Relaxed structures: R3m MoS2(0001) on Pm-3m K3OI(100)

10 cells of MoS2(0001) on 3 of K3OI(100), with [10-10] along [010]; the film is strained by −0.7% and −4.5% in the plane and +1.8% along its normal. The learned potential PET-MAD placed the film on the substrate, for up to three pairs of terminations. DFT then relaxed up to 6 Å on each side of the interface, with the rest of the substrate held and the rest of the film rigid, and the same atoms of each slab alone.

The interface (12 I, 36 K, 40 Mo, 12 O and 80 S atoms), relaxed in r2SCAN+rVV10:
180
Lattice="5.2581 0 0 0 15.7744 0 0 0 57.6" pbc="T T F"
K 2.632 2.629 7.127
K 2.632 7.887 7.127
K 2.632 13.145 7.127
I 5.254 0.002 7.218
I 5.254 5.26 7.218
I 5.254 10.518 7.218
K 2.624 0.001 9.716
K 0.012 2.636 9.712
O 2.634 2.631 9.654
K 2.624 5.259 9.716
K 0.012 7.894 9.712
O 2.634 7.889 9.654
K 2.624 10.517 9.716
O 2.634 13.147 9.654
K 0.012 13.152 9.712
I 0 0 12.31
K 2.629 2.629 12.31
I 0 5.258 12.31
K 2.629 7.887 12.31
I 0 10.516 12.31
K 2.629 13.145 12.31
K 2.629 0 14.939
K 0 2.629 14.939
O 2.629 2.629 14.939
K 2.629 5.258 14.939
K 0 7.887 14.939
O 2.629 7.887 14.939
K 2.629 10.516 14.939
K 0 13.145 14.939
O 2.629 13.145 14.939
I 0 0 17.568
K 2.629 2.629 17.568
I 0 5.258 17.568
K 2.629 7.887 17.568
I 0 10.516 17.568
K 2.629 13.145 17.568
K 2.629 0 20.197
K 0 2.629 20.197
O 2.629 2.629 20.197
K 2.629 5.258 20.197
K 0 7.887 20.197
O 2.629 7.887 20.197
K 2.629 10.516 20.197
K 0 13.145 20.197
O 2.629 13.145 20.197
K 2.638 2.634 22.838
K 2.616 7.895 22.832
K 2.615 13.143 22.833
I 5.252 0.006 22.864
I 5.253 5.264 22.864
I 5.25 10.521 22.861
O 2.649 2.642 25.361
O 2.594 7.903 25.35
O 2.604 13.153 25.352
K 2.575 0.011 25.635
K 2.593 5.273 25.639
K 5.224 7.91 25.643
K 5.235 13.155 25.648
K 0.025 2.65 25.668
K 2.674 10.529 25.663
S 1.269 1.176 28.563
S 3.89 2.756 28.56
S 1.266 4.334 28.564
S 3.914 5.918 28.567
S 1.285 7.485 28.566
S 3.902 9.059 28.56
S 1.259 10.643 28.568
S 3.899 12.225 28.559
S 1.282 13.802 28.565
S 3.916 15.37 28.569
Mo 3.04 1.184 30.146
Mo 3.041 4.329 30.146
Mo 3.037 7.491 30.149
Mo 3.042 10.644 30.145
Mo 3.038 13.794 30.148
Mo 0.402 2.755 30.152
Mo 0.415 5.915 30.162
Mo 0.409 9.059 30.156
Mo 0.407 12.226 30.155
Mo 0.415 15.372 30.163
S 1.276 1.182 31.735
S 3.899 2.756 31.736
S 1.275 4.329 31.733
S 3.901 5.91 31.735
S 1.278 7.49 31.743
S 3.9 9.068 31.735
S 1.274 10.644 31.729
S 3.9 12.219 31.735
S 1.278 13.795 31.742
S 3.901 15.376 31.734
S 4.728 1.179 34.855
S 2.099 2.756 34.855
S 4.728 4.333 34.855
S 2.099 5.911 34.855
S 4.728 7.488 34.855
S 2.099 9.066 34.855
S 4.728 10.643 34.855
S 2.099 12.221 34.855
S 4.728 13.798 34.855
S 2.099 15.375 34.855
Mo 1.235 1.177 36.433
Mo 3.864 2.755 36.433
Mo 1.235 4.332 36.433
Mo 3.864 5.91 36.433
Mo 1.235 7.487 36.433
Mo 3.864 9.065 36.433
Mo 1.235 10.642 36.433
Mo 3.864 12.219 36.433
Mo 1.235 13.797 36.433
Mo 3.864 15.374 36.433
S 4.73 1.178 38.011
S 2.101 2.755 38.011
S 4.73 4.333 38.011
S 2.101 5.91 38.011
S 4.73 7.487 38.011
S 2.101 9.065 38.011
S 4.73 10.642 38.011
S 2.101 12.22 38.011
S 4.73 13.797 38.011
S 2.101 15.375 38.011
S 2.975 1.179 41.166
S 0.346 2.756 41.166
S 2.975 4.333 41.166
S 0.346 5.911 41.166
S 2.975 7.488 41.166
S 0.346 9.066 41.166
S 2.975 10.643 41.166
S 0.346 12.221 41.166
S 2.975 13.798 41.166
S 0.346 15.375 41.166
Mo 4.74 1.177 42.744
Mo 2.111 2.755 42.744
Mo 4.74 4.332 42.744
Mo 2.111 5.91 42.744
Mo 4.74 7.487 42.744
Mo 2.111 9.065 42.744
Mo 4.74 10.642 42.744
Mo 2.111 12.219 42.744
Mo 4.74 13.797 42.744
Mo 2.111 15.374 42.744
S 2.977 1.178 44.323
S 0.348 2.755 44.323
S 2.977 4.333 44.323
S 0.348 5.91 44.323
S 2.977 7.487 44.323
S 0.348 9.065 44.323
S 2.977 10.642 44.323
S 0.348 12.22 44.323
S 2.977 13.797 44.323
S 0.348 15.375 44.323
S 1.154 1.179 47.358
S 3.783 2.757 47.358
S 1.154 4.334 47.358
S 3.783 5.912 47.358
S 1.154 7.489 47.358
S 3.783 9.067 47.358
S 1.154 10.644 47.358
S 3.783 12.221 47.358
S 1.154 13.799 47.358
S 3.783 15.376 47.358
Mo 2.92 1.176 48.936
Mo 0.291 2.754 48.936
Mo 2.92 4.331 48.936
Mo 0.291 5.909 48.936
Mo 2.92 7.486 48.936
Mo 0.291 9.063 48.936
Mo 2.92 10.641 48.936
Mo 0.291 12.218 48.936
Mo 2.92 13.796 48.936
Mo 0.291 15.373 48.936
S 1.157 1.177 50.516
S 3.786 2.755 50.516
S 1.157 4.332 50.516
S 3.786 5.91 50.516
S 1.157 7.487 50.516
S 3.786 9.064 50.516
S 1.157 10.642 50.516
S 3.786 12.219 50.516
S 1.157 13.797 50.516
S 3.786 15.374 50.516

The strained slab of R3m MoS2(0001) alone (40 Mo and 80 S atoms), relaxed in r2SCAN+rVV10:
120
Lattice="5.2581 0 0 0 15.7744 0 0 0 35.84" pbc="T T F"
S 1.273 1.183 6.992
S 3.902 2.76 6.992
S 1.273 4.338 6.992
S 3.902 5.915 6.991
S 1.273 7.492 6.992
S 3.903 9.07 6.991
S 1.273 10.647 6.992
S 3.902 12.225 6.992
S 1.273 13.802 6.992
S 3.902 15.38 6.992
Mo 3.036 1.182 8.571
Mo 0.407 2.759 8.571
Mo 3.037 4.337 8.57
Mo 0.408 5.914 8.571
Mo 3.037 7.491 8.571
Mo 0.408 9.069 8.571
Mo 3.037 10.646 8.57
Mo 0.407 12.224 8.571
Mo 3.036 13.801 8.571
Mo 0.407 15.378 8.571
S 1.269 1.184 10.148
S 3.899 2.762 10.148
S 1.27 4.339 10.148
S 3.899 5.917 10.148
S 1.27 7.494 10.149
S 3.899 9.072 10.149
S 1.27 10.649 10.148
S 3.899 12.226 10.148
S 1.27 13.804 10.148
S 3.899 15.381 10.148
S 4.71 1.187 13.188
S 2.081 2.764 13.188
S 4.71 4.341 13.188
S 2.081 5.919 13.188
S 4.71 7.496 13.188
S 2.081 9.074 13.188
S 4.71 10.651 13.188
S 2.081 12.229 13.188
S 4.71 13.806 13.188
S 2.081 15.383 13.188
Mo 1.218 1.185 14.766
Mo 3.847 2.763 14.766
Mo 1.218 4.34 14.766
Mo 3.847 5.918 14.766
Mo 1.218 7.495 14.766
Mo 3.847 9.072 14.766
Mo 1.218 10.65 14.766
Mo 3.847 12.227 14.766
Mo 1.218 13.805 14.766
Mo 3.847 15.382 14.766
S 4.712 1.186 16.344
S 2.083 2.763 16.344
S 4.712 4.34 16.344
S 2.083 5.918 16.344
S 4.712 7.495 16.344
S 2.083 9.073 16.344
S 4.712 10.65 16.344
S 2.083 12.228 16.344
S 4.712 13.805 16.344
S 2.083 15.383 16.344
S 2.958 1.187 19.499
S 0.328 2.764 19.499
S 2.958 4.341 19.499
S 0.328 5.919 19.499
S 2.958 7.496 19.499
S 0.328 9.074 19.499
S 2.958 10.651 19.499
S 0.328 12.229 19.499
S 2.958 13.806 19.499
S 0.328 15.383 19.499
Mo 4.723 1.185 21.077
Mo 2.094 2.763 21.077
Mo 4.723 4.34 21.077
Mo 2.094 5.918 21.077
Mo 4.723 7.495 21.077
Mo 2.094 9.072 21.077
Mo 4.723 10.65 21.077
Mo 2.094 12.227 21.077
Mo 4.723 13.805 21.077
Mo 2.094 15.382 21.077
S 2.96 1.186 22.655
S 0.331 2.763 22.655
S 2.96 4.34 22.655
S 0.331 5.918 22.655
S 2.96 7.495 22.655
S 0.331 9.073 22.655
S 2.96 10.65 22.655
S 0.331 12.228 22.655
S 2.96 13.805 22.655
S 0.331 15.383 22.655
S 1.137 1.187 25.691
S 3.766 2.765 25.691
S 1.137 4.342 25.691
S 3.766 5.92 25.691
S 1.137 7.497 25.691
S 3.766 9.075 25.691
S 1.137 10.652 25.691
S 3.766 12.229 25.691
S 1.137 13.807 25.691
S 3.766 15.384 25.691
Mo 2.903 1.184 27.268
Mo 0.274 2.762 27.268
Mo 2.903 4.339 27.268
Mo 0.274 5.916 27.268
Mo 2.903 7.494 27.268
Mo 0.274 9.071 27.268
Mo 2.903 10.649 27.268
Mo 0.274 12.226 27.268
Mo 2.903 13.804 27.268
Mo 0.274 15.381 27.268
S 1.139 1.185 28.849
S 3.769 2.763 28.849
S 1.139 4.34 28.849
S 3.769 5.918 28.849
S 1.139 7.495 28.849
S 3.769 9.072 28.849
S 1.139 10.65 28.849
S 3.769 12.227 28.849
S 1.139 13.805 28.849
S 3.769 15.382 28.849

The interface (12 I, 36 K, 40 Mo, 12 O and 80 S atoms), relaxed in r2SCAN+rVV10:
180
Lattice="5.2581 0 0 0 15.7744 0 0 0 57.6" pbc="T T F"
K 2.631 0.004 7.021
K 0.005 2.63 7.025
K 2.631 5.262 7.021
K 0.005 7.888 7.025
K 2.631 10.52 7.021
K 0.005 13.146 7.025
O 2.628 2.628 7.157
O 2.628 7.886 7.157
O 2.628 13.144 7.157
K 2.623 2.627 9.732
I 5.256 5.254 9.664
K 2.623 7.885 9.732
I 5.256 10.512 9.664
K 2.623 13.143 9.732
I 5.256 15.771 9.664
K 2.629 0 12.341
K 0 2.629 12.341
O 2.629 2.629 12.341
K 2.629 5.258 12.341
K 0 7.887 12.341
O 2.629 7.887 12.341
K 2.629 10.516 12.341
K 0 13.145 12.341
O 2.629 13.145 12.341
I 0 0 14.97
K 2.629 2.629 14.97
I 0 5.258 14.97
K 2.629 7.887 14.97
I 0 10.516 14.97
K 2.629 13.145 14.97
K 2.629 0 17.599
K 0 2.629 17.599
O 2.629 2.629 17.599
K 2.629 5.258 17.599
K 0 7.887 17.599
O 2.629 7.887 17.599
K 2.629 10.516 17.599
K 0 13.145 17.599
O 2.629 13.145 17.599
I 0 0 20.229
K 2.629 2.629 20.229
I 0 5.258 20.229
K 2.629 7.887 20.229
I 0 10.516 20.229
K 2.629 13.145 20.229
K 2.64 0 22.865
K 0.007 2.627 22.866
O 2.635 2.63 22.869
K 2.626 5.258 22.864
K 0.008 7.889 22.866
O 2.636 7.888 22.869
K 2.638 10.517 22.866
K 0.004 13.145 22.861
O 2.634 13.145 22.868
I 5.247 5.258 25.232
I 0.017 10.52 25.228
I 0.022 15.771 25.224
K 2.65 2.629 25.48
K 2.657 7.888 25.48
K 2.617 13.146 25.481
S 4.02 0.45 28.717
S 1.399 2.026 28.707
S 4.024 3.6 28.711
S 1.407 5.179 28.714
S 4.024 6.759 28.711
S 1.399 8.333 28.706
S 4.02 9.908 28.716
S 1.405 11.492 28.709
S 4.028 13.066 28.71
S 1.404 14.64 28.708
Mo 0.533 0.445 30.287
Mo 3.163 2.024 30.299
Mo 0.535 3.603 30.29
Mo 3.165 5.179 30.296
Mo 0.534 6.754 30.29
Mo 3.163 8.334 30.299
Mo 0.534 9.913 30.287
Mo 3.164 11.487 30.296
Mo 0.538 13.066 30.291
Mo 3.164 14.645 30.296
S 4.03 0.447 31.878
S 1.394 2.023 31.874
S 4.029 3.602 31.878
S 1.399 5.179 31.876
S 4.029 6.757 31.878
S 1.394 8.335 31.874
S 4.03 9.912 31.877
S 1.398 11.488 31.875
S 4.029 13.066 31.876
S 1.398 14.645 31.875
S 2.221 0.445 34.992
S 4.85 2.022 34.992
S 2.221 3.6 34.992
S 4.85 5.177 34.992
S 2.221 6.755 34.992
S 4.85 8.332 34.992
S 2.221 9.909 34.992
S 4.85 11.487 34.992
S 2.221 13.064 34.992
S 4.85 14.642 34.992
Mo 3.987 0.444 36.57
Mo 1.358 2.021 36.57
Mo 3.987 3.599 36.57
Mo 1.358 5.176 36.57
Mo 3.987 6.753 36.57
Mo 1.358 8.331 36.57
Mo 3.987 9.908 36.57
Mo 1.358 11.486 36.57
Mo 3.987 13.063 36.57
Mo 1.358 14.641 36.57
S 2.223 0.444 38.149
S 4.853 2.021 38.149
S 2.223 3.599 38.149
S 4.853 5.176 38.149
S 2.223 6.754 38.149
S 4.853 8.331 38.149
S 2.223 9.909 38.149
S 4.853 11.486 38.149
S 2.223 13.063 38.149
S 4.853 14.641 38.149
S 0.468 0.445 41.304
S 3.098 2.022 41.304
S 0.468 3.6 41.304
S 3.098 5.177 41.304
S 0.468 6.755 41.304
S 3.098 8.332 41.304
S 0.468 9.909 41.304
S 3.098 11.487 41.304
S 0.468 13.064 41.304
S 3.098 14.642 41.304
Mo 2.234 0.444 42.882
Mo 4.863 2.021 42.882
Mo 2.234 3.599 42.882
Mo 4.863 5.176 42.882
Mo 2.234 6.753 42.882
Mo 4.863 8.331 42.882
Mo 2.234 9.908 42.882
Mo 4.863 11.486 42.882
Mo 2.234 13.063 42.882
Mo 4.863 14.641 42.882
S 0.471 0.444 44.46
S 3.1 2.021 44.46
S 0.471 3.599 44.46
S 3.1 5.176 44.46
S 0.471 6.754 44.46
S 3.1 8.331 44.46
S 0.471 9.909 44.46
S 3.1 11.486 44.46
S 0.471 13.063 44.46
S 3.1 14.641 44.46
S 3.906 0.446 47.495
S 1.277 2.023 47.495
S 3.906 3.6 47.495
S 1.277 5.178 47.495
S 3.906 6.755 47.495
S 1.277 8.333 47.495
S 3.906 9.91 47.495
S 1.277 11.488 47.495
S 3.906 13.065 47.495
S 1.277 14.643 47.495
Mo 0.414 0.442 49.073
Mo 3.043 2.02 49.073
Mo 0.414 3.597 49.073
Mo 3.043 5.175 49.073
Mo 0.414 6.752 49.073
Mo 3.043 8.33 49.073
Mo 0.414 9.907 49.073
Mo 3.043 11.484 49.073
Mo 0.414 13.062 49.073
Mo 3.043 14.639 49.073
S 3.909 0.443 50.653
S 1.279 2.021 50.653
S 3.909 3.598 50.653
S 1.279 5.176 50.653
S 3.909 6.753 50.653
S 1.279 8.331 50.653
S 3.909 9.908 50.653
S 1.279 11.486 50.653
S 3.909 13.063 50.653
S 1.279 14.64 50.653
